Relaxed structures: C2/m SrBi2O4(100) on Pm-3m BaSnO3(110)

3 cells of SrBi2O4(100) on 3 of BaSnO3(110), with [011] along [1-11]; the film is strained by −3.4% and −4.9% in the plane and +3.3% along its normal. The learned potential PET-MAD placed the film on the substrate, for up to three pairs of terminations. DFT then relaxed up to 6 Å on each side of the interface, with the rest of the substrate held and the rest of the film rigid, and the same atoms of each slab alone.

The interface (21 Ba, 24 Bi, 111 O, 21 Sn and 12 Sr atoms), relaxed in r2SCAN+rVV10:
189
Lattice="4.1233 5.8312 0 -8.2465 5.8312 0 0 0 51.84" pbc="T T F"
O -6.184 4.471 6.502
O -2.061 4.47 6.502
O 2.063 4.471 6.502
Ba -4.122 5.684 7.51
Ba 0.001 5.684 7.51
Ba -4.122 11.515 7.51
O 0.001 2.621 7.654
O -4.122 8.452 7.654
O 0.001 8.452 7.654
Sn -2.06 2.974 7.751
Sn 2.063 2.974 7.751
Sn -2.06 8.805 7.751
O -6.185 7.136 8.949
O -2.061 7.136 8.949
O 2.062 7.136 8.949
O -2.065 4.23 9.322
O 2.058 4.23 9.322
O -2.065 10.061 9.322
O -0.001 0.017 10.581
Ba -0.002 2.889 10.632
Sn -6.185 5.826 10.585
O -4.124 5.848 10.581
Sn -2.062 5.826 10.585
O -0.001 5.848 10.581
Sn 2.061 5.826 10.585
Ba -4.126 8.72 10.632
Ba -0.003 8.72 10.632
O -2.062 1.458 12.054
O -6.185 4.373 12.054
O -2.062 4.373 12.054
O 2.062 4.373 12.054
O -6.185 7.289 12.054
O -2.062 7.289 12.054
Ba 0 0 13.512
O -4.123 2.916 13.512
Sn -2.062 2.916 13.512
O 0 2.916 13.512
Sn 2.062 2.916 13.512
Ba -4.123 5.831 13.512
Ba 0 5.831 13.512
O -4.123 8.747 13.512
Sn -2.062 8.747 13.512
O -2.062 1.458 14.97
O -6.185 4.373 14.97
O -2.062 4.373 14.97
O 2.062 4.373 14.97
O -6.185 7.289 14.97
O -2.062 7.289 14.97
O 0 0 16.427
Ba -4.123 2.916 16.427
Ba 0 2.916 16.427
Sn -6.185 5.831 16.427
O -4.123 5.831 16.427
Sn -2.062 5.831 16.427
O 0 5.831 16.427
Sn 2.062 5.831 16.427
Ba -4.123 8.747 16.427
O -2.062 1.458 17.885
O -6.185 4.373 17.885
O -2.062 4.373 17.885
O 2.062 4.373 17.885
O -6.185 7.289 17.885
O -2.062 7.289 17.885
Ba 0 0 19.343
O -4.123 2.916 19.343
Sn -2.062 2.916 19.343
O 0 2.916 19.343
Sn 2.062 2.916 19.343
Ba -4.123 5.831 19.343
Ba 0 5.831 19.343
O -4.123 8.747 19.343
Sn -2.062 8.747 19.343
O -2.062 1.458 20.801
O -6.185 4.373 20.801
O -2.062 4.373 20.801
O 2.062 4.373 20.801
O -6.185 7.289 20.801
O -2.062 7.289 20.801
Ba -4.107 2.909 22.23
Ba -0.001 2.894 22.223
O -4.114 5.854 22.233
O 0.003 5.86 22.228
Ba -4.125 8.715 22.217
O -0.005 0.011 22.274
Sn -6.168 5.822 22.267
Sn -2.06 5.83 22.278
Sn 2.052 5.832 22.263
O -2.002 4.245 23.537
O -2.078 10.06 23.509
O 2.029 4.287 23.602
O -6.206 7.13 23.886
O -2.01 7.124 23.911
O 2.054 7.174 23.88
Sn 2.068 2.928 25.097
Sn -2.048 3.005 25.103
O -4.118 8.53 25.057
Sn -2.052 8.797 25.058
O 0.003 2.625 25.212
O 0.025 8.565 25.183
Ba -4.161 11.508 25.203
Ba 0.041 5.77 25.339
Ba -4.108 5.785 25.622
O -6.245 4.425 26.332
O -2.002 4.444 26.415
O 2.106 4.297 26.48
O 0.288 6.185 28.081
O -4.676 6.704 28.087
Bi 0.231 3.923 28.419
Bi -1.13 7.982 28.447
Bi -6.638 5.813 28.509
O -3.276 2.689 28.989
Bi 2.231 6.769 29.041
Bi -4.772 8.803 29.047
O 1.477 2.161 29.091
O -5.307 4.239 29.131
Bi -3.028 4.852 29.293
O 1.95 4.643 29.486
O -0.926 4.021 30.198
O -1.788 7.365 30.287
O -7.4 5.587 30.458
O 2.042 6.875 31.059
O -4.74 8.528 31.066
O -3.52 4.839 31.25
Sr 1.181 1.998 31.638
Sr -1.625 9.825 31.631
Sr -0.173 5.964 31.657
Sr 3.354 4.996 32.262
Sr -2.12 3.124 32.381
Sr -3.451 6.973 32.41
O 1.1 4.196 32.87
O -5.739 6.179 32.899
O -0.264 8.107 32.89
O -0.47 1.484 33.546
O -1.844 5.371 33.546
O -3.219 9.258 33.546
Bi 0.945 4.149 34.9
Bi -5.927 6.093 34.9
Bi -0.429 8.037 34.9
O -2.489 2.95 35.078
O 3.009 4.894 35.078
O -3.863 6.838 35.078
O -4.54 4.403 35.241
O 0.958 6.346 35.241
O -5.914 8.29 35.241
Bi -1.149 1.241 35.475
Bi -2.523 5.128 35.475
Bi -3.898 9.016 35.475
Bi 1.443 2.146 38.399
Bi -5.429 4.09 38.399
Bi 0.069 6.034 38.399
O -3.412 4.817 38.634
O 2.085 6.761 38.634
O -4.787 8.705 38.634
O 1.412 4.325 38.797
O -5.46 6.268 38.797
O 0.037 8.212 38.797
Bi -2.025 3.13 38.973
Bi 3.473 5.073 38.973
Bi -3.399 7.017 38.973
O 0.761 1.906 40.326
O -0.613 5.793 40.326
O -1.988 9.681 40.326
O -2.202 3.062 40.986
O 3.296 5.005 40.986
O -3.577 6.949 40.986
Sr 1.025 4.192 41.506
Sr -5.848 6.136 41.506
Sr -0.35 8.08 41.506
Sr -0.845 1.351 42.251
Sr -2.22 5.238 42.251
Sr -3.594 9.126 42.251
O -4.489 4.432 42.746
O 1.008 6.376 42.746
O -5.864 8.319 42.746
O -0.555 3.641 43.468
O -7.427 5.584 43.468
O -1.929 7.528 43.468
Bi -4.699 4.361 44.757
Bi 0.799 6.305 44.757
Bi -6.073 8.248 44.757
O -1.253 1.207 44.923
O -2.627 5.095 44.923
O -4.002 8.982 44.923
O -3.306 2.668 45.084
O 2.192 4.612 45.084
O -4.68 6.555 45.084
Bi -1.3 3.376 45.363
Bi -2.675 7.263 45.363
Bi -4.049 11.151 45.363

The strained slab of C2/m SrBi2O4(100) alone (24 Bi, 48 O and 12 Sr atoms), relaxed in r2SCAN+rVV10:
84
Lattice="4.1233 5.8312 0 -8.2465 5.8312 0 0 0 30.24" pbc="T T F"
Bi 0.283 3.912 6.678
Bi -6.589 5.855 6.678
Bi -1.091 7.799 6.678
O -3.217 2.675 6.964
O 2.28 4.619 6.964
O -4.592 6.562 6.964
O -5.286 4.129 7.156
O 0.211 6.073 7.156
O -6.66 8.017 7.156
Bi -3.2 4.868 7.328
Bi 2.297 6.811 7.328
Bi -4.574 8.755 7.328
O -0.513 3.63 8.555
O -7.385 5.574 8.555
O -1.887 7.517 8.555
O -3.431 4.787 9.33
O 2.066 6.731 9.33
O -4.806 8.674 9.33
Sr 1.167 2.037 9.796
Sr -0.207 5.924 9.796
Sr -1.582 9.812 9.796
Sr -2.079 3.08 10.561
Sr 3.418 5.024 10.561
Sr -3.454 6.967 10.561
O 1.146 4.214 11.069
O -5.726 6.158 11.069
O -0.229 8.101 11.069
O -0.438 1.479 11.729
O -1.812 5.366 11.729
O -3.187 9.254 11.729
Bi 0.977 4.145 13.083
Bi -5.895 6.088 13.083
Bi -0.397 8.032 13.083
O -2.457 2.945 13.261
O 3.04 4.889 13.261
O -3.832 6.833 13.261
O -4.508 4.398 13.424
O 0.99 6.342 13.424
O -5.882 8.285 13.424
Bi -1.117 1.236 13.658
Bi -2.492 5.123 13.658
Bi -3.866 9.011 13.658
Bi 1.475 2.141 16.581
Bi -5.397 4.085 16.581
Bi 0.101 6.029 16.581
O -3.38 4.813 16.816
O 2.117 6.756 16.816
O -4.755 8.7 16.816
O 1.444 4.32 16.98
O -5.428 6.264 16.98
O 0.069 8.207 16.98
Bi -1.993 3.125 17.156
Bi 3.504 5.069 17.156
Bi -3.368 7.012 17.156
O 0.793 1.901 18.509
O -0.581 5.788 18.509
O -1.956 9.676 18.509
O -2.17 3.057 19.169
O 3.327 5.001 19.169
O -3.545 6.944 19.169
Sr 1.056 4.188 19.688
Sr -5.816 6.131 19.688
Sr -0.318 8.075 19.688
Sr -0.813 1.346 20.433
Sr -2.188 5.233 20.433
Sr -3.562 9.121 20.433
O -4.457 4.427 20.929
O 1.04 6.371 20.929
O -5.832 8.315 20.929
O -0.523 3.636 21.65
O -7.395 5.58 21.65
O -1.897 7.523 21.65
Bi -4.667 4.356 22.94
Bi 0.831 6.3 22.94
Bi -6.041 8.244 22.94
O -1.221 1.203 23.106
O -2.595 5.09 23.106
O -3.97 8.977 23.106
O -3.274 2.663 23.267
O 2.224 4.607 23.267
O -4.648 6.551 23.267
Bi -1.268 3.371 23.546
Bi -2.643 7.259 23.546
Bi -4.017 11.146 23.546
